Relaxed crystal structures

CdMnAl4Se8 (P-4), relaxed in r2SCAN+rVV10:
{"group": "P-4", "cell": {"a": 5.725, "c": 10.726}, "sites": [["Cd", "1a", 0, 0, 0], ["Mn", "1d", 0.5, 0.5, 0.5], ["Al", "1b", 0, 0, 0.5], ["Al", "1c", 0.5, 0.5, 0], ["Al", "2g", 0, 0.5, 0.2517], ["Se", "4h", 0.2357, 0.2411, 0.6323], ["Se", "4h", 0.2632, 0.7269, 0.861]]}

ZnMnGa4S8 (P-4), relaxed in r2SCAN+rVV10:
{"group": "P-4", "cell": {"a": 5.338, "c": 10.305}, "sites": [["Zn", "1a", 0, 0, 0], ["Mn", "1d", 0.5, 0.5, 0.5], ["Ga", "1b", 0, 0, 0.5], ["Ga", "1c", 0.5, 0.5, 0], ["Ga", "2g", 0, 0.5, 0.2478], ["S", "4h", 0.236, 0.2458, 0.6336], ["S", "4h", 0.2493, 0.7396, 0.8701]]}

ZnMnAl4S8 (P-4), relaxed in r2SCAN+rVV10:
{"group": "P-4", "cell": {"a": 5.341, "c": 10.276}, "sites": [["Zn", "1a", 0, 0, 0], ["Mn", "1d", 0.5, 0.5, 0.5], ["Al", "1b", 0, 0, 0.5], ["Al", "1c", 0.5, 0.5, 0], ["Al", "2g", 0, 0.5, 0.248], ["S", "4h", 0.2384, 0.2387, 0.6325], ["S", "4h", 0.2563, 0.7423, 0.8712]]}

ZnMnAl4Se8 (P-4), relaxed in r2SCAN+rVV10:
{"group": "P-4", "cell": {"a": 5.595, "c": 10.819}, "sites": [["Zn", "1a", 0, 0, 0], ["Mn", "1d", 0.5, 0.5, 0.5], ["Al", "1b", 0, 0, 0.5], ["Al", "1c", 0.5, 0.5, 0], ["Al", "2g", 0, 0.5, 0.2479], ["Se", "4h", 0.2334, 0.2468, 0.6348], ["Se", "4h", 0.2481, 0.7372, 0.8689]]}

CdMnGa4Se8 (P-4), relaxed in r2SCAN+rVV10:
{"group": "P-4", "cell": {"a": 5.712, "c": 10.761}, "sites": [["Cd", "1a", 0, 0, 0], ["Mn", "1d", 0.5, 0.5, 0.5], ["Ga", "1b", 0, 0, 0.5], ["Ga", "1c", 0.5, 0.5, 0], ["Ga", "2g", 0, 0.5, 0.2514], ["Se", "4h", 0.2332, 0.2467, 0.6334], ["Se", "4h", 0.2571, 0.7238, 0.8599]]}

CdMnAl4S8 (P-4), relaxed in r2SCAN+rVV10:
{"group": "P-4", "cell": {"a": 5.493, "c": 10.147}, "sites": [["Cd", "1a", 0, 0, 0], ["Mn", "1d", 0.5, 0.5, 0.5], ["Al", "1b", 0, 0, 0.5], ["Al", "1c", 0.5, 0.5, 0], ["Al", "2g", 0, 0.5, 0.2526], ["S", "4h", 0.2412, 0.2323, 0.6293], ["S", "4h", 0.2736, 0.7321, 0.863]]}
